Relaxed structures: amorphous Ta73Al21Ti6 oxide

A learned potential made each cell by melting and quenching, and DFT then relaxed it at 0 K.

A cell of the glass, with its volume free (Al6O68Ta22Ti2), relaxed in r2SCAN+rVV10:
98
Lattice="11.005 0 0 0 11.005 0 0 0 11.005" pbc="T T T"
Ta 6.757 10.06 0.322
O 5.024 6.15 0.621
O 3.505 3.557 0.774
O 6.369 3.856 0.77
O 2.337 8.45 0.814
Ta 5.246 2.197 0.896
O 5.066 9.592 0.899
O 6.594 0.843 0.995
Ta 1.832 4.161 0.986
Al 8.954 5.064 1.136
Ta 0.608 7.43 1.099
Ta 3.154 10.263 1.145
O 10.458 5.958 1.229
O 3.853 0.989 1.336
O 2.172 6.002 1.354
O 7.734 8.951 1.407
O 7.616 6.094 1.611
O 9.481 0.368 1.668
Ti 10.112 2.078 1.673
O 0.922 2.603 1.721
O 10.454 8.825 1.655
O 1.381 10.739 1.799
O 9.144 3.519 1.961
Ta 5.788 5.146 2.009
Al 7.659 7.608 2.525
Ta 10.702 10.369 2.75
O 5.191 3.077 2.762
O 1.038 7.413 3.028
O 5.944 7.528 3.026
O 1.639 4.34 3.086
O 3.68 9.874 3.15
O 4.208 5.251 3.311
O 2.696 1.422 3.522
O 10.815 1.428 3.506
O 6.986 4.778 3.634
Ta 2.383 6.25 3.565
Ta 1.271 2.623 3.931
O 8.551 7.464 4.019
O 9.448 9.939 4.149
Ta 5.022 8.673 4.172
O 1.016 9.842 4.235
O 3.4 7.621 4.317
O 6.154 10.157 4.452
Ta 2.544 10.801 4.523
Ta 4.669 3.454 4.577
O 9.72 5.042 4.983
O 2.924 3.32 5.176
Ta 7.921 4.731 5.233
O 1.503 5.864 5.175
O 5.315 1.837 5.257
Ta 9.225 8.572 5.425
O 0.44 3.351 5.576
Al 5.502 0.161 5.732
O 1.574 1.086 5.714
O 3.914 10.332 5.747
O 5.601 4.591 5.788
O 8.009 2.922 5.945
O 5.5 7.914 5.881
Ta 0.139 5.34 6.369
O 10.17 7.109 6.427
O 7.518 6.035 6.465
O 7.764 9.023 6.484
O 10.572 9.466 6.597
O 3.697 6.095 6.904
Ta 5.524 6.316 6.852
Ta 1.594 2.448 7.068
O 6.457 0.298 7.232
Ta 7.447 1.996 7.463
O 1.644 4.336 7.485
O 8.877 0.342 7.675
O 10.011 4.554 7.784
O 3.229 2.173 7.866
O 6.029 3.039 7.943
O 0.951 6.53 7.865
Ta 0.014 8.315 8.032
O 1.805 8.948 8.09
Al 2.59 5.726 8.22
O 0.215 1.99 8.319
Ta 7.802 9.725 8.296
O 5.829 6.492 8.679
O 9.101 8.472 8.721
Al 4.459 3.026 8.771
O 8.636 2.498 8.856
O 3.85 4.636 9.175
Ta 9.935 0.682 9.317
O 10.97 10.232 9.277
Ta 10.141 3.749 9.457
O 3.203 7.005 9.479
O 6.401 9.348 9.503
Ti 2.33 8.624 9.802
Al 4.657 6.077 9.933
O 8.321 10.815 10.044
O 4.978 2.054 10.091
O 0.556 7.837 10.133
O 3.032 10.267 10.245
O 0.834 4.206 10.326
O 8.981 4.748 10.416
O 10.225 2.045 10.726

A cell of the glass, with its volume free (Al6O68Ta22Ti2), relaxed in r2SCAN+rVV10:
98
Lattice="11.0881 0 0 0 11.0881 0 0 0 11.0881" pbc="T T T"
O 5.001 1.036 0.015
O 3.001 7.727 0.056
O 1.04 0.808 0.208
O 1.355 3.235 0.251
Al 1.241 7.603 0.335
O 5.603 7.837 0.575
O 4.119 9.723 0.591
Ta 2.581 4.737 0.817
O 6.961 10.594 0.77
O 1.157 5.94 0.872
O 6.678 5.809 1.462
O 0.366 8.568 1.499
Ta 8.685 10.177 1.459
Ta 4.962 0.07 1.661
Ta 1.788 1.805 1.758
Ta 7.558 2.353 1.791
O 3.937 5.951 1.759
Ta 4.138 8.021 1.899
O 8.863 0.904 1.986
O 3.083 3.325 1.969
O 5.913 3.392 2.132
O 8.687 3.774 2.057
O 8.101 8.407 2.063
O 3.435 0.838 2.324
O 1.051 0.139 2.713
O 0.646 2.76 2.796
Ta 5.448 5.04 2.845
O 2.556 8.55 2.768
O 5.17 9.531 2.802
O 6.294 0.988 2.866
Ta 0.812 9.451 3.124
O 9.414 5.998 3.158
O 9.837 9.73 3.17
Ta 9.155 7.806 3.526
O 5.086 7.23 3.58
Ta 8.815 4.343 4.008
O 7.844 2.592 4.075
O 4.146 4.531 4.102
O 6.819 5.185 4.187
O 11.05 7.818 4.245
O 1.556 5.191 4.326
Al 0.955 3.527 4.358
O 10.34 3.695 4.741
Ta 5.62 8.847 4.701
O 6.816 10.313 4.749
O 7.812 7.692 4.786
Ta 6.883 1.14 4.874
O 1.527 9.89 4.97
O 1.678 2.164 5.205
Al 0.858 6.574 5.158
O 4.098 9.521 5.437
Ti 3.428 5.511 5.455
Ti 1.263 0.527 5.729
O 2.495 7.239 5.68
O 5.477 1.884 5.762
O 8.586 5.211 5.755
Ta 6.799 6.235 6.079
O 10.594 0.336 6.17
O 8.067 0.942 6.339
O 5.089 5.479 6.339
O 5.945 7.935 6.324
O 2.521 4.562 6.621
O 11.016 6.099 6.576
Ta 2.559 9.132 6.707
O 2.284 10.991 7.098
Al 9.395 5.578 7.337
O 0.935 8.514 7.378
Al 5.452 2.376 7.468
Ta 9.359 0.237 7.603
O 7.671 6.238 7.689
O 6.926 3.16 7.971
O 4.167 3.274 8.11
Al 0.591 6.937 8.067
O 9.146 9.515 8.102
O 9.482 4.049 8.239
O 3.555 8.752 8.329
O 5.479 0.903 8.413
Ta 2.665 4.267 8.517
O 9.962 6.79 8.615
O 10.746 0.808 8.741
O 1.327 2.983 8.709
O 1.836 5.989 8.766
O 8.14 1.014 9.016
Ta 8.196 3.255 9.32
O 5.388 6.853 9.491
Ta 9.66 8.423 9.599
O 5.924 9.715 9.622
Ta 6.398 0.458 9.915
O 0.391 8.144 9.972
Ta 4.497 8.471 9.976
Ta 0.334 2.047 10.059
O 7.462 4.778 10.173
O 3.487 4.61 10.304
O 9.773 2.693 10.51
O 8.27 7.555 10.534
Ta 6.781 6.436 10.809
O 9.532 9.907 10.92
O 7.25 2.184 10.998

A cell of the glass, with its volume free (Al7O70Ta23Ti), relaxed in r2SCAN+rVV10:
101
Lattice="11.1249 0 0 0 11.1249 0 0 0 11.1249" pbc="T T T"
Ta 10.628 2.022 0.025
O 9.158 0.908 0.139
O 6.902 9.025 0.219
Al 1.135 10.693 0.341
Ta 7.763 10.777 0.39
O 9.299 3.428 0.494
O 4.196 9.64 0.646
O 4.162 6.264 0.773
Al 0.044 8.095 0.889
O 6.442 0.726 1.045
O 4.539 2.453 1.033
O 1.378 6.749 1.032
Ta 3.048 7.92 1.026
O 2.565 0.467 1.141
O 1.606 9.138 1.181
Ta 4.36 0.516 1.391
Ta 1.005 4.747 1.399
Ta 8.349 4.796 1.367
O 0.031 0.51 1.46
O 6.65 4 1.47
O 0.456 2.861 1.63
O 7.746 6.784 1.555
Ta 4.732 4.484 1.784
O 2.783 4.472 1.893
O 8.611 9.966 1.883
O 10.284 5.243 2.069
O 10.546 8.2 2.503
O 3.495 7.993 2.853
O 5.486 5.82 2.962
O 4.763 10.953 3.102
Ta 10.872 1.293 3.225
O 6.052 8.513 3.15
O 8.211 5.19 3.381
Ta 7.014 6.936 3.424
Ta 9.656 9.539 3.422
O 9.834 2.957 3.516
O 4.507 3.458 3.462
O 0.39 10.355 3.663
O 9.349 0.386 3.791
Ta 4.404 9.226 3.948
O 0.775 5.209 3.981
Ta 10.054 4.752 4.062
O 8.418 8.182 4.164
O 0.907 1.709 4.61
O 2.811 10.003 4.556
Ta 4.016 3.591 5.25
O 3.484 5.757 5.227
Ta 1.14 9.293 5.192
O 6.781 6.599 5.335
O 1.471 7.494 5.287
O 9.557 6.176 5.396
O 10.29 9.115 5.39
Al 1.689 5.708 5.516
O 4.714 8.278 5.577
O 2.152 3.832 5.786
O 4.108 1.875 5.924
O 10.511 3.851 5.908
Al 9.028 7.963 5.925
Al 0.809 2.715 6.027
O 5.41 4.442 6.138
Ta 5.054 6.416 6.112
O 7.803 9.032 6.672
O 1.51 9.996 6.859
O 6.082 0.232 7.195
Ta 10.01 5.392 7.189
O 0.876 5.58 7.204
Al 4.6 1.142 7.414
O 0.989 1.667 7.423
O 9.781 7.344 7.507
O 8.43 4.454 7.761
O 4.824 6.506 7.927
Ta 6.972 9.964 8.041
O 3.405 0.065 8.203
Ta 1.285 0.083 8.344
O 10.763 10.18 8.449
O 4.775 2.433 8.608
O 5.359 9.205 8.678
O 10.379 5.182 9.069
Al 1.023 5.621 9.141
O 2.773 5.423 9.213
O 8.338 8.499 9.217
O 0.741 7.398 9.312
Ta 10.361 8.487 9.263
O 10.064 2.611 9.381
Ti 8.811 3.908 9.48
O 7.583 10.922 9.544
Ta 4.367 6.121 9.816
Ta 3.987 9.954 9.777
O 7.233 2.837 9.886
O 2.093 10.065 9.89
O 6.205 6.753 10.002
O 0.821 0.96 10.161
O 3.564 7.926 10.164
Ta 5.481 2.521 10.294
O 4.709 0.531 10.423
O 4.9 4.344 10.625
O 0.922 4.505 10.725
O 8.193 5.396 10.656
Ta 7.753 7.453 10.753
O 10.849 9.541 10.898
O 9.786 7.416 10.967

A cell of the glass, with its volume free (Al6O68Ta22Ti2), relaxed in r2SCAN+rVV10:
98
Lattice="11.0202 0 0 0 11.0202 0 0 0 11.0202" pbc="T T T"
Ta 0.352 4.059 0.099
O 7.865 3.963 0.36
O 4.023 5.945 0.383
Al 10.145 0.913 0.531
O 6.443 1.817 0.766
O 2.514 9.438 0.791
O 3.109 0.988 0.881
O 10.184 5.3 0.901
Ta 8.362 5.959 1.017
O 6.436 5.821 1.069
O 0.207 8.64 1.123
O 9.026 10.682 1.317
O 4.925 8.378 1.439
O 4.271 3.028 1.458
O 1.409 3.402 1.461
Ta 6.1 3.843 1.512
O 9.325 2.066 1.709
O 8.456 7.771 1.742
O 0.433 0.479 1.763
Al 4.749 6.538 1.99
Ta 9.749 9.109 2.023
Ta 2.076 10.848 2.067
O 6.712 10.597 2.273
Ta 7.856 1.22 2.433
Al 2.776 2.825 2.455
O 6.946 2.855 2.925
O 5.267 4.89 2.918
O 8.324 5.477 2.932
O 3.156 6.654 2.874
Ta 5.882 9.192 3.172
O 2.814 1.256 3.352
O 5.849 7.217 3.374
O 1.785 9.795 3.585
O 2.648 4.018 3.693
O 0.144 5.352 3.65
O 10.302 9.256 3.755
O 4.393 10.051 3.762
Ta 2.035 5.728 4.01
O 8.483 0.785 4.144
Ta 6.356 5.56 4.512
Ta 9.501 5.474 4.556
Al 3.635 0.362 4.651
O 7.07 9.306 4.655
O 1.219 7.605 4.946
O 9.27 7.215 4.977
Ta 0.669 9.618 5.148
O 0.062 0.409 5.208
O 7.851 4.568 5.16
O 4.891 1.188 5.499
O 5.058 4.996 5.645
O 6.819 6.95 5.702
O 2.557 5.661 5.807
O 2.568 10.588 5.798
Ta 9.292 0.657 5.92
Ta 8.024 8.393 6.08
O 9.498 9.65 6.092
O 9.51 2.506 6.193
O 10.208 5.054 6.342
Ti 1.953 7.172 6.631
O 7.462 0.682 6.759
O 1.091 9.076 7.007
O 3.516 8.094 7.069
Ta 5.727 1.219 7.169
O 5.525 3.046 7.404
Al 5.22 4.742 7.35
Ta 9.944 3.733 7.618
O 6.991 8.823 7.631
Ta 2.939 9.829 7.571
O 8.875 7.25 7.731
O 4.583 10.75 7.738
O 10.089 0.496 7.801
O 0.859 6.457 7.842
O 0.489 2.806 8.027
O 6.455 5.732 8.159
O 2.02 0.375 8.399
O 3.912 5.229 8.431
O 8.249 3.323 8.482
Ti 10.38 6.726 8.773
Ta 7.098 7.293 8.822
Ta 0.402 1.045 8.901
O 6.005 1.438 9.301
O 10.277 4.85 9.29
O 2.656 9.003 9.486
O 3.354 2.648 9.848
O 5.561 8.002 9.767
O 11.013 7.997 9.759
Ta 7.488 2.519 10.008
Ta 3.674 4.62 10.123
O 8.309 6.815 10.241
O 8.753 1.267 10.295
O 1.763 4.885 10.253
O 0.176 10.752 10.354
O 0.009 2.253 10.53
O 5.497 3.7 10.51
Al 1.045 9.145 10.591
O 4.817 10.668 10.666
Ta 4.231 8.967 10.75
Ta 4.585 1.661 10.871

A cell of the glass, with its volume free (Al7O72Ta23Ti2), relaxed in r2SCAN+rVV10:
104
Lattice="11.2795 0 0 0 11.2795 0 0 0 11.2795" pbc="T T T"
O 3.934 9.298 0.017
O 10.639 0.852 0.354
Al 7.8 9.982 0.353
Al 6.881 3.766 0.548
O 7.524 8.256 0.493
Ta 2.134 8.851 0.499
O 0.286 8.099 0.698
O 8.392 2.905 0.799
O 7.142 5.517 0.97
O 3.793 4.831 1.065
O 4.288 0.296 1.334
O 1.645 1.175 1.327
O 2.864 7.117 1.306
O 5.719 3.031 1.601
O 8.244 10.678 1.879
O 10.769 2.718 2.076
O 2.228 9.713 2.233
Ta 11.013 0.684 2.282
O 11.232 5.913 2.31
Ta 10.749 7.742 2.33
O 8.931 7.375 2.503
O 10.889 9.992 2.502
Ta 3.948 6.015 2.559
Ta 3.053 0.549 2.671
O 5.607 6.776 2.761
O 8.982 4.793 2.897
Ta 7.508 6 2.957
Ta 10.79 4.28 3.178
O 6.761 1.293 3.395
O 3.781 2.051 3.419
Ta 5.591 2.88 3.436
O 1.416 4.034 3.487
O 1.183 0.384 3.594
O 9.66 0.891 3.588
O 6.679 4.416 3.69
Al 1.039 9.817 3.662
Ta 7.988 11.17 3.653
O 4.132 4.449 3.757
O 6.494 9.812 3.824
O 0.578 8.017 3.857
O 2.743 6.457 3.994
O 3.863 10.719 4.041
O 7.58 6.852 4.72
O 8.924 9.517 4.723
Ta 2.5 4.51 4.96
Ta 5.092 9.721 5.004
O 10.492 4.404 5.077
O 4.029 8.191 5.273
O 1.671 9.567 5.292
O 5.662 2.433 5.449
Ta 2.148 7.784 5.464
O 8.004 0.554 5.678
O 1.292 5.832 5.825
Ta 8.388 8.159 5.811
O 1.993 2.969 5.888
O 10.001 7.104 6.092
O 10.885 1.82 6.367
O 3.822 4.822 6.437
O 6.474 8.8 6.393
O 5.314 11.008 6.412
Al 9.303 1.243 6.75
Ta 6.46 1.396 6.723
Ta 10.706 5.411 6.705
O 8.015 2.39 7.297
O 2.198 7.779 7.304
Ta 1.121 2.124 7.42
O 6.321 4.296 7.535
O 9.157 4.854 7.536
O 2.197 0.581 7.568
O 8.629 8.712 7.702
O 9.913 0.12 7.932
O 0.39 3.961 7.882
Ta 4.452 3.993 7.941
O 5.192 1.918 8.101
Ta 6.109 9.739 8.125
O 7.243 11.138 8.193
O 2.976 2.833 8.32
Al 3.642 1.018 8.502
O 0.142 6.282 8.537
Ta 7.776 4.043 8.707
Al 1.189 7.687 8.711
O 0.11 9.03 8.782
Ta 9.731 9.799 8.768
O 4.547 10.629 8.839
O 4.177 5.298 9.211
O 6.429 8.305 9.285
O 0.617 1.87 9.497
O 9.016 2.679 9.485
Al 0.412 4.769 9.467
O 7.883 5.815 9.567
O 6.551 3.635 10.124
O 2.232 7.527 10.149
O 3.269 0.965 10.265
O 1.891 4.796 10.338
O 9.096 10.013 10.473
Ti 1.47 0.845 10.749
Ta 6.83 6.952 10.69
O 10.66 4.307 10.805
Ta 3.266 5.911 10.835
O 1.404 10.312 10.789
O 6.399 10.766 10.937
Ti 4.644 10.884 10.915
O 5.039 6.789 11.027
Ta 9.908 2.636 11.101

A cell of the glass, with its volume free (Al6O68Ta22Ti2), relaxed in r2SCAN+rVV10:
98
Lattice="11.244 0 0 0 11.244 0 0 0 11.244" pbc="T T T"
Ta 0.407 7.102 0.23
O 10.976 2.666 0.297
Ta 3.93 8.317 0.403
O 10.66 8.66 0.388
Al 6.669 9.058 0.518
O 7.493 3.496 0.591
O 2.134 7.564 0.669
O 8.993 0.17 0.757
O 5.749 7.593 0.854
O 3.518 9.916 1.147
Al 7.331 0.514 1.269
O 1.928 4.199 1.387
O 4.508 1.136 1.622
O 6.376 10.323 1.743
O 0.008 6.079 1.762
O 6.02 5.264 1.899
Al 4.67 10.766 2.231
Ta 6.811 3.495 2.395
O 7.287 1.683 2.538
O 4.008 7.718 2.472
Ta 5.677 6.804 2.86
Ta 1.139 4.95 3.009
O 1.606 10.128 3.081
O 2.12 6.508 3.301
O 7.044 7.966 3.254
O 5.158 3.204 3.388
O 11.134 3.465 3.43
O 2.542 1.51 3.556
Ta 2.387 8.409 3.569
O 7.907 4.282 3.71
O 4.114 10.097 3.708
O 2.554 4.09 4.099
O 0.554 8.14 4.206
O 10.728 0.052 4.439
Ta 1.285 0.24 4.366
Ta 3.698 2.64 4.473
O 5.746 5.87 4.538
O 8.38 10.283 4.552
O 0.015 5.506 4.742
O 9.077 7.389 4.845
Ti 7.695 8.785 4.975
O 4.82 0.926 5.142
O 9.397 2.1 5.183
O 3.201 8.345 5.19
Ta 10.638 3.419 5.258
Ta 7.074 4.78 5.427
Al 9.268 0.331 5.502
Ta 10.788 7.2 5.473
O 5.91 9.207 5.534
O 0.827 2.088 5.618
Ta 4.255 10.08 5.644
O 2.302 10.853 5.779
O 6.165 3.267 6.006
O 8.967 4.425 6.192
O 7.619 0.679 6.396
O 3.35 2.747 6.414
Ta 6.024 1.405 6.72
O 0.649 8.36 6.715
O 7.187 6.026 6.817
O 8.424 8.784 6.824
O 0.455 4.076 6.917
O 10.216 11.224 7.006
Ti 1.699 2.71 7.239
O 10.443 6.344 7.293
O 4.932 11.071 7.305
O 3.622 9.037 7.411
O 2.086 6.229 7.662
Ta 8.697 5.371 7.984
Ta 1.941 8.108 8.001
O 1.128 1.329 8.267
O 6.152 1.952 8.507
O 6.403 9.295 8.517
Ta 0.015 11.062 8.512
Ta 0.542 5.382 8.567
Ta 8.207 8.746 8.629
O 1.362 9.829 8.752
O 10.085 4.485 8.936
Ta 4.635 9.846 8.911
O 1.69 3.776 9.043
O 7.431 4.337 8.953
O 8.458 6.955 9.075
O 9.771 9.701 9.134
O 0.649 7.307 9.4
O 4.02 0.209 9.678
O 3.419 8.349 9.721
O 8.73 2.006 9.878
Ta 7.053 2.822 10.051
O 10.851 0.17 10.393
O 5.086 3.185 10.646
O 0.604 5.281 10.599
O 5.319 9.474 10.711
O 8.079 9.167 10.818
O 6.443 1.038 11.05
Ta 4.412 1.512 11.04
O 2.55 2.027 11.027
Ta 1.313 3.429 11.038
Al 9.687 9.988 10.989
Al 9.848 1.445 11.068
